Relaxed structures from a DFT study of the Σ33 (441)[1-10] symmetric tilt grain boundary in bcc Mo

They can include metastable forms and reference structures, such as a clean host or a free molecule. Learned potentials proposed many of the starting structures, and made any amorphous part.

One form of the boundary (Mo88), relaxed in r2SCAN:
88
Lattice="4.4559 0 0 -2.2279 12.7985 0 0 0 24.629" pbc="T T T"
Mo 0 8.355 0.087
Mo 2.228 6.821 0.43
Mo 0 5.271 0.694
Mo 2.228 3.721 0.888
Mo 0 2.155 1.076
Mo 2.228 0.599 1.262
Mo 2.228 11.826 1.571
Mo 0 10.28 1.918
Mo 2.228 8.738 2.309
Mo 0 7.193 2.666
Mo 2.228 5.665 2.97
Mo 0 4.106 3.128
Mo 2.228 2.553 3.222
Mo 0 0.946 3.421
Mo 0 12.208 3.661
Mo 2.228 10.787 4.136
Mo 0 9.29 4.369
Mo 2.228 7.527 4.895
Mo 0 5.903 5.32
Mo 2.228 1.132 5.41
Mo 0 2.688 5.388
Mo 2.228 4.294 5.397
Mo 0 8.354 6.619
Mo 2.228 9.923 6.586
Mo 0 11.53 6.628
Mo 0 0.378 7.031
Mo 2.228 2.296 7.538
Mo 0 3.813 7.691
Mo 2.228 5.34 7.862
Mo 0 6.708 8.411
Mo 2.228 8.258 8.642
Mo 0 9.842 8.808
Mo 2.228 11.386 8.953
Mo 2.228 0.155 9.215
Mo 0 1.715 9.533
Mo 2.228 3.314 9.887
Mo 0 4.829 10.198
Mo 2.228 6.366 10.528
Mo 0 7.913 10.825
Mo 2.228 9.465 10.992
Mo 0 11.023 11.19
Mo 2.228 12.583 11.423
Mo 2.228 1.352 11.715
Mo 0 2.896 12.059
Mo 2.228 4.444 12.402
Mo 0 5.977 12.744
Mo 2.228 7.528 13.008
Mo 0 9.078 13.203
Mo 2.228 10.643 13.391
Mo 0 12.2 13.576
Mo 0 0.972 13.886
Mo 2.228 2.518 14.232
Mo 0 4.06 14.623
Mo 2.228 5.606 14.98
Mo 0 7.133 15.284
Mo 2.228 8.693 15.442
Mo 0 10.246 15.537
Mo 2.228 11.852 15.735
Mo 2.228 0.591 15.975
Mo 0 2.011 16.45
Mo 2.228 3.508 16.683
Mo 0 5.272 17.21
Mo 2.228 6.895 17.635
Mo 0 8.505 17.711
Mo 2.228 10.111 17.702
Mo 0 11.667 17.724
Mo 2.228 1.268 18.943
Mo 0 2.875 18.9
Mo 2.228 4.444 18.933
Mo 2.228 12.42 19.345
Mo 0 10.502 19.853
Mo 2.228 8.986 20.006
Mo 0 7.459 20.177
Mo 2.228 6.09 20.725
Mo 0 4.54 20.956
Mo 2.228 2.956 21.122
Mo 0 1.413 21.267
Mo 0 12.644 21.53
Mo 2.228 11.083 21.848
Mo 0 9.484 22.201
Mo 2.228 7.969 22.512
Mo 0 6.432 22.842
Mo 2.228 4.886 23.14
Mo 0 3.334 23.306
Mo 2.228 1.776 23.504
Mo 0 0.215 23.737
Mo 0 11.447 24.03
Mo 2.228 9.902 24.374

One form of the boundary (Mo92), relaxed in r2SCAN:
92
Lattice="4.4559 0 0 -2.2279 12.7985 0 0 0 25.6972" pbc="T T T"
Mo 0 11.848 0.268
Mo 2.228 10.319 0.471
Mo 0 8.777 0.696
Mo 2.228 7.237 0.957
Mo 0 5.656 1.225
Mo 2.228 4.082 1.504
Mo 0 2.523 1.783
Mo 2.228 0.976 2.128
Mo 2.228 12.232 2.46
Mo 0 10.705 2.733
Mo 2.228 9.166 2.941
Mo 0 7.62 3.151
Mo 2.228 6.046 3.379
Mo 0 4.481 3.628
Mo 2.228 2.911 3.946
Mo 0 1.357 4.293
Mo 0 12.633 4.706
Mo 2.228 11.128 5.047
Mo 0 9.587 5.216
Mo 2.228 8.029 5.342
Mo 0 6.449 5.488
Mo 2.228 4.845 5.77
Mo 0 3.288 6.031
Mo 2.228 1.835 6.438
Mo 0 0.246 6.952
Mo 0 11.51 7.416
Mo 0 8.282 7.548
Mo 2.228 9.874 7.524
Mo 2.228 6.732 7.594
Mo 0 5.071 7.774
Mo 0 2.597 8.732
Mo 2.228 1.21 8.831
Mo 2.228 4.595 9.226
Mo 0 6.593 9.685
Mo 2.228 8.078 9.78
Mo 0 9.637 9.861
Mo 2.228 11.132 9.985
Mo 0 12.482 10.69
Mo 0 1.232 10.916
Mo 2.228 2.799 11.105
Mo 0 4.389 11.276
Mo 2.228 5.967 11.649
Mo 0 7.596 11.961
Mo 2.228 9.158 12.153
Mo 0 10.65 12.445
Mo 2.228 12.192 12.787
Mo 2.228 0.95 13.117
Mo 0 2.479 13.32
Mo 2.228 4.021 13.544
Mo 0 5.561 13.806
Mo 2.228 7.143 14.073
Mo 0 8.717 14.353
Mo 2.228 10.275 14.632
Mo 0 11.823 14.976
Mo 0 0.567 15.308
Mo 2.228 2.094 15.581
Mo 0 3.632 15.79
Mo 2.228 5.178 15.999
Mo 0 6.753 16.227
Mo 2.228 8.318 16.477
Mo 0 9.887 16.795
Mo 2.228 11.442 17.141
Mo 2.228 0.166 17.554
Mo 0 1.67 17.896
Mo 2.228 3.212 18.065
Mo 0 4.769 18.191
Mo 2.228 6.349 18.336
Mo 0 7.953 18.618
Mo 2.228 9.511 18.879
Mo 0 10.964 19.287
Mo 2.228 12.552 19.801
Mo 2.228 1.289 20.264
Mo 0 2.924 20.373
Mo 2.228 4.516 20.397
Mo 0 6.066 20.442
Mo 2.228 7.727 20.623
Mo 2.228 10.202 21.581
Mo 0 11.588 21.68
Mo 0 8.203 22.075
Mo 2.228 6.206 22.534
Mo 0 4.721 22.629
Mo 2.228 3.162 22.71
Mo 0 1.667 22.834
Mo 2.228 0.317 23.538
Mo 2.228 11.567 23.765
Mo 0 9.999 23.953
Mo 2.228 8.41 24.124
Mo 0 6.832 24.498
Mo 2.228 5.202 24.809
Mo 0 3.641 25.002
Mo 2.228 2.149 25.293
Mo 0 0.607 25.636

One form of the boundary (Mo178), relaxed in r2SCAN:
178
Lattice="8.9117 0 0 -2.2279 12.7985 0 0 0 24.9076" pbc="T T T"
Mo 2.22 9.992 0.163
Mo 6.692 9.985 0.178
Mo -0.007 8.434 0.519
Mo 4.466 8.435 0.521
Mo 2.223 6.893 0.84
Mo 6.69 6.891 0.835
Mo 0 5.332 1.107
Mo 4.457 5.325 1.117
Mo 2.222 3.785 1.323
Mo 6.691 3.785 1.317
Mo 0 2.226 1.508
Mo 4.456 2.228 1.506
Mo 2.225 0.676 1.693
Mo 6.688 0.675 1.695
Mo 2.226 11.925 2.011
Mo 6.687 11.907 2.01
Mo -0.003 10.374 2.353
Mo 4.46 10.371 2.352
Mo 2.227 8.87 2.647
Mo 6.687 8.812 2.744
Mo -0.029 7.258 3.057
Mo 4.487 7.259 3.058
Mo 2.224 5.716 3.353
Mo 6.689 5.714 3.352
Mo -0.001 4.158 3.567
Mo 4.459 4.161 3.567
Mo 2.228 2.61 3.68
Mo 6.683 2.61 3.673
Mo 0 1.016 3.867
Mo 4.457 1.028 3.861
Mo -0.012 12.277 4.11
Mo 4.47 12.273 4.107
Mo 2.229 10.913 4.645
Mo 6.685 10.857 4.614
Mo -0.017 9.372 4.824
Mo 4.475 9.369 4.824
Mo 2.229 7.874 4.957
Mo 6.686 7.571 5.32
Mo -0.093 5.911 5.672
Mo 4.547 5.917 5.658
Mo 2.23 4.349 5.848
Mo 2.235 1.166 5.88
Mo 6.676 1.16 5.869
Mo 0.009 2.706 5.877
Mo 4.446 2.712 5.878
Mo 6.684 4.316 5.868
Mo 2.229 6.813 7.096
Mo 0.004 8.358 7.099
Mo 4.452 8.357 7.1
Mo 2.229 9.931 7.085
Mo 6.684 9.906 7.083
Mo -0.001 11.548 7.154
Mo 4.458 11.55 7.151
Mo -0.004 0.366 7.552
Mo 4.46 0.365 7.553
Mo 2.227 2.2 8.073
Mo 6.683 2.22 8.052
Mo -0.024 3.719 8.252
Mo 4.479 3.72 8.251
Mo 6.682 5.287 8.408
Mo 2.228 5.085 8.763
Mo -0.03 6.642 8.973
Mo 4.485 6.642 8.973
Mo 6.685 8.226 9.151
Mo 2.226 8.234 9.266
Mo 0.001 9.786 9.334
Mo 4.454 9.785 9.334
Mo 2.231 11.333 9.49
Mo 6.68 11.348 9.48
Mo 2.226 0.079 9.763
Mo 6.686 0.086 9.759
Mo -0.007 1.643 10.093
Mo 4.462 1.64 10.09
Mo 6.684 3.234 10.431
Mo 2.226 3.182 10.487
Mo -0.032 4.75 10.786
Mo 4.486 4.75 10.789
Mo 2.228 6.301 11.148
Mo 6.683 6.295 11.091
Mo -0.01 7.852 11.374
Mo 4.465 7.854 11.372
Mo 6.683 9.401 11.532
Mo 2.227 9.413 11.564
Mo -0.005 10.954 11.743
Mo 4.46 10.954 11.745
Mo 2.228 12.511 11.982
Mo 6.683 12.507 11.984
Mo 2.226 1.259 12.294
Mo 6.685 1.27 12.283
Mo -0.008 2.813 12.632
Mo 4.464 2.806 12.617
Mo 2.218 4.364 12.975
Mo 6.691 4.365 12.973
Mo -0.006 5.908 13.289
Mo 4.461 5.905 13.294
Mo 2.227 7.474 13.571
Mo 6.683 7.467 13.561
Mo -0.007 9.014 13.771
Mo 4.462 9.013 13.777
Mo 2.227 10.571 13.96
Mo 6.684 10.573 13.962
Mo -0.004 12.123 14.149
Mo 4.459 12.122 14.147
Mo -0.003 0.891 14.464
Mo 4.458 0.873 14.465
Mo 2.224 2.427 14.806
Mo 6.686 2.424 14.807
Mo 4.457 3.929 15.101
Mo -0.003 3.986 15.198
Mo 2.196 5.54 15.511
Mo 6.713 5.541 15.511
Mo -0.005 7.084 15.806
Mo 4.46 7.082 15.807
Mo 2.225 8.637 16.021
Mo 6.685 8.641 16.021
Mo 0 10.188 16.127
Mo 4.456 10.189 16.134
Mo 2.227 11.77 16.315
Mo 6.684 11.783 16.321
Mo 2.214 0.526 16.561
Mo 6.696 0.521 16.564
Mo -0.001 1.941 17.067
Mo 4.455 1.886 17.099
Mo 2.209 3.429 17.277
Mo 6.701 3.427 17.278
Mo 4.454 4.925 17.411
Mo -0.002 5.227 17.774
Mo 2.137 6.882 18.111
Mo 6.777 6.888 18.126
Mo 4.454 8.45 18.302
Mo 0 8.482 18.322
Mo 2.238 10.087 18.332
Mo 6.675 10.093 18.331
Mo 0.008 11.638 18.323
Mo 4.449 11.632 18.334
Mo 0 2.893 19.537
Mo 4.455 2.868 19.539
Mo 2.226 1.248 19.605
Mo 6.684 1.251 19.608
Mo 2.232 4.441 19.554
Mo 6.68 4.44 19.553
Mo 4.455 5.986 19.55
Mo 2.224 12.434 20.007
Mo 6.688 12.432 20.006
Mo 0 10.579 20.506
Mo 4.457 10.598 20.527
Mo 2.205 9.079 20.705
Mo 6.708 9.08 20.706
Mo 0.002 7.512 20.862
Mo 4.456 7.714 21.217
Mo 2.199 6.156 21.427
Mo 6.713 6.156 21.426
Mo -0.001 4.573 21.604
Mo 4.458 4.564 21.72
Mo 2.23 3.014 21.788
Mo 6.683 3.012 21.787
Mo 0.004 1.45 21.934
Mo 4.453 1.466 21.943
Mo -0.002 12.713 22.213
Mo 4.458 12.72 22.217
Mo 2.222 11.159 22.544
Mo 6.691 11.155 22.546
Mo 0 9.564 22.885
Mo 4.458 9.617 22.941
Mo 2.198 8.048 23.243
Mo 6.716 8.048 23.239
Mo 0.001 6.504 23.545
Mo 4.456 6.497 23.602
Mo 2.219 4.945 23.826
Mo 6.694 4.947 23.828
Mo 0 3.397 23.986
Mo 4.456 3.386 24.018
Mo 2.224 1.844 24.199
Mo 6.689 1.845 24.197
Mo 0.001 0.292 24.438
Mo 4.456 0.287 24.436
Mo -0.001 11.529 24.737
Mo 4.458 11.539 24.748

One form of the boundary (Mo92), relaxed in r2SCAN:
92
Lattice="4.4559 0 0 -2.2279 12.7985 0 0 0 25.737" pbc="T T T"
Mo 0 8.345 0.167
Mo 2.228 6.789 0.486
Mo 0 5.249 0.786
Mo 2.228 3.711 1.037
Mo 0 2.178 1.226
Mo 2.228 0.616 1.434
Mo 2.228 11.862 1.65
Mo 0 10.284 1.976
Mo 2.228 8.728 2.318
Mo 0 7.182 2.699
Mo 2.228 5.636 3.045
Mo 0 4.115 3.335
Mo 2.228 2.56 3.479
Mo 0 1.012 3.58
Mo 0 12.201 3.797
Mo 2.228 10.658 4.044
Mo 0 9.245 4.53
Mo 2.228 7.743 4.752
Mo 0 5.971 5.294
Mo 2.228 4.351 5.694
Mo 2.228 1.137 5.754
Mo 0 2.741 5.759
Mo 2.228 12.386 5.766
Mo 2.228 6.85 7.003
Mo 0 8.404 6.987
Mo 2.228 10.033 7.056
Mo 0 11.652 7.449
Mo 0 0.722 7.905
Mo 2.228 2.256 8.052
Mo 0 3.793 8.214
Mo 2.228 5.171 8.753
Mo 0 6.729 9.018
Mo 2.228 8.308 9.222
Mo 0 9.843 9.383
Mo 2.228 11.396 9.641
Mo 2.228 0.156 9.927
Mo 0 1.759 10.233
Mo 2.228 3.291 10.526
Mo 0 4.839 10.86
Mo 2.228 6.393 11.195
Mo 0 7.931 11.421
Mo 2.228 9.471 11.648
Mo 0 11.005 11.862
Mo 2.228 12.567 12.118
Mo 2.228 1.334 12.392
Mo 0 2.9 12.692
Mo 2.228 4.453 13.036
Mo 0 6.009 13.354
Mo 2.228 7.55 13.654
Mo 0 9.088 13.905
Mo 2.228 10.621 14.095
Mo 0 12.182 14.302
Mo 0 0.937 14.519
Mo 2.228 2.515 14.845
Mo 0 4.071 15.187
Mo 2.228 5.617 15.567
Mo 0 7.163 15.913
Mo 2.228 8.683 16.203
Mo 0 10.239 16.348
Mo 2.228 11.787 16.449
Mo 2.228 0.597 16.666
Mo 0 2.141 16.913
Mo 2.228 3.553 17.398
Mo 0 5.055 17.621
Mo 2.228 6.827 18.162
Mo 0 0.413 18.635
Mo 0 8.448 18.562
Mo 2.228 10.057 18.628
Mo 0 11.662 18.623
Mo 0 2.765 19.925
Mo 2.228 4.395 19.856
Mo 0 5.949 19.871
Mo 2.228 1.146 20.318
Mo 2.228 12.076 20.774
Mo 0 10.543 20.921
Mo 2.228 9.006 21.083
Mo 0 7.628 21.621
Mo 2.228 6.07 21.887
Mo 0 4.491 22.09
Mo 2.228 2.956 22.252
Mo 0 1.403 22.51
Mo 0 12.643 22.795
Mo 2.228 11.039 23.102
Mo 0 9.508 23.394
Mo 2.228 7.96 23.729
Mo 0 6.406 24.063
Mo 2.228 4.867 24.289
Mo 0 3.327 24.517
Mo 2.228 1.794 24.73
Mo 0 0.232 24.987
Mo 0 11.465 25.26
Mo 2.228 9.898 25.56

One form of the boundary (Mo186), relaxed in r2SCAN:
186
Lattice="8.9117 0 0 2.2279 12.7985 0 0 0 25.8878" pbc="T T T"
Mo 2.224 6.405 0.3
Mo 6.688 6.409 0.308
Mo 4.452 4.873 0.639
Mo 8.917 4.875 0.64
Mo 6.684 3.346 0.923
Mo 2.228 3.351 0.915
Mo 4.452 1.789 1.145
Mo 8.916 1.79 1.143
Mo 2.228 0.218 1.355
Mo 6.684 0.21 1.364
Mo 2.226 11.413 1.594
Mo 6.686 11.414 1.596
Mo 4.455 9.86 1.852
Mo 8.913 9.852 1.855
Mo 2.226 8.317 2.16
Mo 6.687 8.315 2.163
Mo 8.912 6.75 2.534
Mo 4.455 6.771 2.493
Mo 2.224 5.24 2.9
Mo 6.687 5.237 2.902
Mo 4.455 3.745 3.201
Mo 8.912 3.752 3.206
Mo 2.227 2.214 3.354
Mo 6.685 2.204 3.357
Mo 4.458 0.64 3.483
Mo 8.91 0.641 3.481
Mo 8.914 11.826 3.694
Mo 4.454 11.852 3.667
Mo 2.22 10.204 4.067
Mo 6.692 10.202 4.067
Mo 8.912 8.634 4.314
Mo 4.456 8.667 4.271
Mo 2.296 7.057 4.704
Mo 6.614 7.056 4.706
Mo 4.455 5.624 5.29
Mo 8.912 5.739 5.478
Mo 4.459 2.548 5.622
Mo 8.909 2.575 5.619
Mo 2.218 4.12 5.557
Mo 6.693 4.119 5.557
Mo 2.227 0.998 5.653
Mo 6.685 0.992 5.665
Mo 2.221 12.293 5.717
Mo 6.69 12.286 5.717
Mo 8.912 10.522 6.039
Mo 4.454 10.563 5.98
Mo 7.514 8.208 6.732
Mo 10.311 8.209 6.73
Mo 4.46 8.07 6.833
Mo 2.314 10.502 7.517
Mo 6.597 10.5 7.517
Mo 4.456 12.311 7.803
Mo 8.91 12.284 7.806
Mo 4.45 0.997 7.86
Mo 8.917 0.999 7.861
Mo 2.232 2.577 7.894
Mo 6.679 2.57 7.897
Mo 4.455 4.132 7.954
Mo 8.911 4.118 7.969
Mo 2.235 5.691 8.137
Mo 6.676 5.691 8.135
Mo 8.912 7.032 8.749
Mo 4.456 7.046 9.005
Mo 2.257 8.623 9.24
Mo 6.653 8.623 9.239
Mo 8.912 10.168 9.387
Mo 4.455 10.213 9.481
Mo 2.225 11.825 9.832
Mo 6.685 11.826 9.833
Mo 2.227 0.637 10.044
Mo 6.684 0.633 10.036
Mo 4.455 2.201 10.165
Mo 8.911 2.196 10.166
Mo 2.222 3.746 10.316
Mo 6.691 3.746 10.313
Mo 8.912 5.23 10.625
Mo 4.455 5.203 10.684
Mo 2.201 6.738 11.041
Mo 6.711 6.74 11.039
Mo 8.911 8.298 11.346
Mo 4.456 8.301 11.406
Mo 2.221 9.839 11.657
Mo 6.691 9.841 11.656
Mo 4.454 11.405 11.934
Mo 8.912 11.392 11.907
Mo 4.457 0.196 12.159
Mo 8.91 0.198 12.158
Mo 2.227 1.778 12.382
Mo 6.683 1.772 12.377
Mo 4.455 3.329 12.608
Mo 8.912 3.338 12.599
Mo 2.223 4.86 12.904
Mo 6.688 4.857 12.896
Mo 8.916 6.393 13.244
Mo 4.452 6.389 13.252
Mo 2.223 7.923 13.584
Mo 6.688 7.926 13.583
Mo 8.912 9.448 13.859
Mo 4.455 9.452 13.867
Mo 2.224 11.009 14.087
Mo 6.688 11.009 14.089
Mo 4.456 12.588 14.308
Mo 8.911 12.58 14.299
Mo 4.453 1.385 14.54
Mo 8.914 1.386 14.538
Mo 2.226 2.946 14.799
Mo 6.685 2.938 14.796
Mo 4.453 4.483 15.107
Mo 8.914 4.482 15.104
Mo 6.684 6.027 15.437
Mo 2.228 6.049 15.478
Mo 4.452 7.561 15.846
Mo 8.915 7.558 15.844
Mo 2.227 9.047 16.15
Mo 6.684 9.053 16.144
Mo 4.455 10.594 16.3
Mo 8.913 10.584 16.298
Mo 2.23 12.157 16.425
Mo 6.681 12.159 16.427
Mo 6.685 0.947 16.61
Mo 2.226 0.972 16.638
Mo 4.448 2.597 17.011
Mo 8.92 2.595 17.01
Mo 6.684 4.132 17.215
Mo 2.227 4.165 17.258
Mo 4.526 5.742 17.65
Mo 8.844 5.742 17.648
Mo 6.684 7.174 18.234
Mo 2.228 7.059 18.422
Mo 4.446 8.679 18.501
Mo 8.922 8.679 18.5
Mo 2.231 10.224 18.563
Mo 6.681 10.251 18.566
Mo 4.455 11.806 18.609
Mo 8.913 11.801 18.597
Mo 4.45 0.512 18.661
Mo 8.919 0.505 18.661
Mo 6.686 2.236 18.924
Mo 2.227 2.277 18.983
Mo 0.828 4.59 19.674
Mo 3.625 4.59 19.676
Mo 6.68 4.729 19.777
Mo 4.543 2.299 20.461
Mo 8.826 2.296 20.461
Mo 6.684 0.487 20.747
Mo 2.229 0.515 20.75
Mo 4.461 10.229 20.841
Mo 8.908 10.221 20.838
Mo 2.223 11.8 20.805
Mo 6.689 11.801 20.804
Mo 2.229 8.68 20.913
Mo 6.684 8.667 20.898
Mo 4.464 7.107 21.079
Mo 8.904 7.107 21.081
Mo 2.227 5.766 21.693
Mo 6.684 5.753 21.949
Mo 4.487 4.176 22.183
Mo 8.882 4.176 22.184
Mo 2.228 2.63 22.331
Mo 6.685 2.585 22.425
Mo 4.454 0.973 22.777
Mo 8.914 0.974 22.776
Mo 4.455 12.165 22.98
Mo 8.913 12.162 22.987
Mo 2.228 10.602 23.11
Mo 6.684 10.597 23.108
Mo 4.449 9.052 23.257
Mo 8.918 9.053 23.26
Mo 2.228 7.568 23.569
Mo 6.685 7.596 23.628
Mo 4.429 6.058 23.983
Mo 8.939 6.06 23.985
Mo 2.229 4.5 24.29
Mo 6.684 4.498 24.35
Mo 4.449 2.957 24.6
Mo 8.919 2.959 24.601
Mo 2.227 1.407 24.851
Mo 6.686 1.394 24.878
Mo 2.229 12.601 25.102
Mo 6.683 12.603 25.103
Mo 4.456 11.026 25.321
Mo 8.912 11.02 25.326
Mo 2.228 9.461 25.543
Mo 6.684 9.469 25.552
Mo 4.452 7.941 25.84
Mo 8.916 7.938 25.848

The cleaved cell (Mo88), relaxed in r2SCAN:
88
Lattice="4.4559 0 0 -2.2279 12.7985 0 0 0 37.629" pbc="T T F"
Mo 2.228 2.292 6.968
Mo 0 3.746 7.203
Mo 2.228 5.307 7.477
Mo 0 6.788 7.727
Mo 2.228 8.334 8
Mo 0 9.852 8.228
Mo 2.228 11.426 8.451
Mo 2.228 0.21 8.637
Mo 0 1.722 8.852
Mo 2.228 3.305 9.22
Mo 0 4.837 9.545
Mo 2.228 6.395 9.847
Mo 0 7.923 10.109
Mo 2.228 9.473 10.325
Mo 0 11.017 10.551
Mo 2.228 12.579 10.773
Mo 2.228 1.348 11.068
Mo 0 2.905 11.411
Mo 2.228 4.465 11.774
Mo 0 6.001 12.094
Mo 2.228 7.545 12.345
Mo 0 9.093 12.54
Mo 2.228 10.65 12.748
Mo 0 12.218 12.936
Mo 0 0.989 13.242
Mo 2.228 2.544 13.587
Mo 0 4.073 13.993
Mo 2.228 5.615 14.336
Mo 0 7.133 14.639
Mo 2.228 8.69 14.782
Mo 0 10.242 14.883
Mo 2.228 11.86 15.082
Mo 2.228 0.598 15.315
Mo 0 2.014 15.797
Mo 2.228 3.502 16.032
Mo 0 5.297 16.585
Mo 2.228 6.929 17.002
Mo 0 8.531 17.065
Mo 2.228 10.136 17.06
Mo 0 11.679 17.055
Mo 2.228 1.217 18.334
Mo 0 2.849 18.265
Mo 2.228 4.408 18.276
Mo 2.228 12.396 18.745
Mo 0 10.553 19.212
Mo 2.228 9.021 19.357
Mo 0 7.487 19.52
Mo 2.228 6.098 20.027
Mo 0 4.542 20.278
Mo 2.228 2.955 20.48
Mo 0 1.417 20.65
Mo 0 12.665 20.931
Mo 2.228 11.1 21.243
Mo 0 9.505 21.553
Mo 2.228 7.974 21.838
Mo 0 6.433 22.144
Mo 2.228 4.871 22.449
Mo 0 3.319 22.662
Mo 2.228 1.764 22.9
Mo 0 0.229 23.146
Mo 0 11.47 23.436
Mo 2.228 9.934 23.718
Mo 0 8.389 24.024
Mo 2.228 6.844 24.331
Mo 0 5.282 24.598
Mo 2.228 3.721 24.85
Mo 0 2.174 25.114
Mo 2.228 0.625 25.358
Mo 2.228 11.864 25.625
Mo 0 10.321 25.908
Mo 2.228 8.753 26.226
Mo 0 7.205 26.527
Mo 2.228 5.643 26.815
Mo 0 4.102 27.06
Mo 2.228 2.562 27.318
Mo 0 1.013 27.573
Mo 0 12.27 27.842
Mo 2.228 10.703 28.128
Mo 0 9.16 28.422
Mo 2.228 7.579 28.759
Mo 0 6.07 28.961
Mo 2.228 4.502 29.163
Mo 0 2.928 29.404
Mo 2.228 1.407 29.666
Mo 2.228 12.642 29.946
Mo 0 11.16 30.198
Mo 2.228 9.586 30.445
Mo 0 8.131 30.661

The cleaved cell (Mo88), relaxed in r2SCAN:
88
Lattice="4.4559 0 0 -2.2279 12.7985 0 0 0 37.629" pbc="T T F"
Mo 0 8.793 6.979
Mo 2.228 10.249 7.187
Mo 0 11.84 7.403
Mo 0 0.536 7.65
Mo 2.228 2.104 7.939
Mo 0 3.633 8.219
Mo 2.228 5.199 8.51
Mo 0 6.763 8.715
Mo 2.228 8.264 8.91
Mo 0 9.839 9.206
Mo 2.228 11.388 9.476
Mo 2.228 0.166 9.74
Mo 0 1.715 10.018
Mo 2.228 3.268 10.31
Mo 0 4.795 10.615
Mo 2.228 6.326 10.882
Mo 0 7.87 11.158
Mo 2.228 9.417 11.411
Mo 0 10.989 11.679
Mo 2.228 12.564 11.931
Mo 2.228 1.34 12.197
Mo 0 2.897 12.509
Mo 2.228 4.438 12.837
Mo 0 5.974 13.145
Mo 2.228 7.507 13.41
Mo 0 9.045 13.63
Mo 2.228 10.598 13.849
Mo 0 12.163 14.045
Mo 0 0.935 14.354
Mo 2.228 2.491 14.675
Mo 0 4.034 15.05
Mo 2.228 5.581 15.397
Mo 0 7.097 15.711
Mo 2.228 8.655 15.867
Mo 0 10.203 15.975
Mo 2.228 11.825 16.179
Mo 2.228 0.573 16.429
Mo 0 1.991 16.899
Mo 2.228 3.496 17.115
Mo 0 5.261 17.66
Mo 2.228 6.881 18.077
Mo 0 8.486 18.152
Mo 2.228 10.091 18.15
Mo 0 11.634 18.152
Mo 0 2.826 19.347
Mo 2.228 1.185 19.43
Mo 2.228 4.378 19.363
Mo 2.228 12.37 19.841
Mo 0 10.53 20.311
Mo 2.228 8.997 20.449
Mo 0 7.462 20.611
Mo 2.228 6.075 21.113
Mo 0 4.512 21.376
Mo 2.228 2.918 21.572
Mo 0 1.377 21.751
Mo 0 12.628 22.039
Mo 2.228 11.071 22.347
Mo 0 9.482 22.651
Mo 2.228 7.946 22.93
Mo 0 6.406 23.227
Mo 2.228 4.848 23.534
Mo 0 3.301 23.738
Mo 2.228 1.756 23.99
Mo 0 0.223 24.258
Mo 0 11.465 24.543
Mo 2.228 9.922 24.825
Mo 0 8.371 25.125
Mo 2.228 6.817 25.408
Mo 0 5.247 25.667
Mo 2.228 3.683 25.926
Mo 0 2.117 26.214
Mo 2.228 0.573 26.488
Mo 2.228 11.815 26.777
Mo 0 10.286 27.039
Mo 2.228 8.748 27.323
Mo 0 7.198 27.598
Mo 2.228 5.65 27.869
Mo 0 4.08 28.14
Mo 2.228 2.534 28.417
Mo 0 0.963 28.734
Mo 0 12.252 28.932
Mo 2.228 10.688 29.146
Mo 0 9.116 29.407
Mo 2.228 7.591 29.683
Mo 0 6.019 29.965
Mo 2.228 4.531 30.211
Mo 0 2.947 30.441
Mo 2.228 1.491 30.65
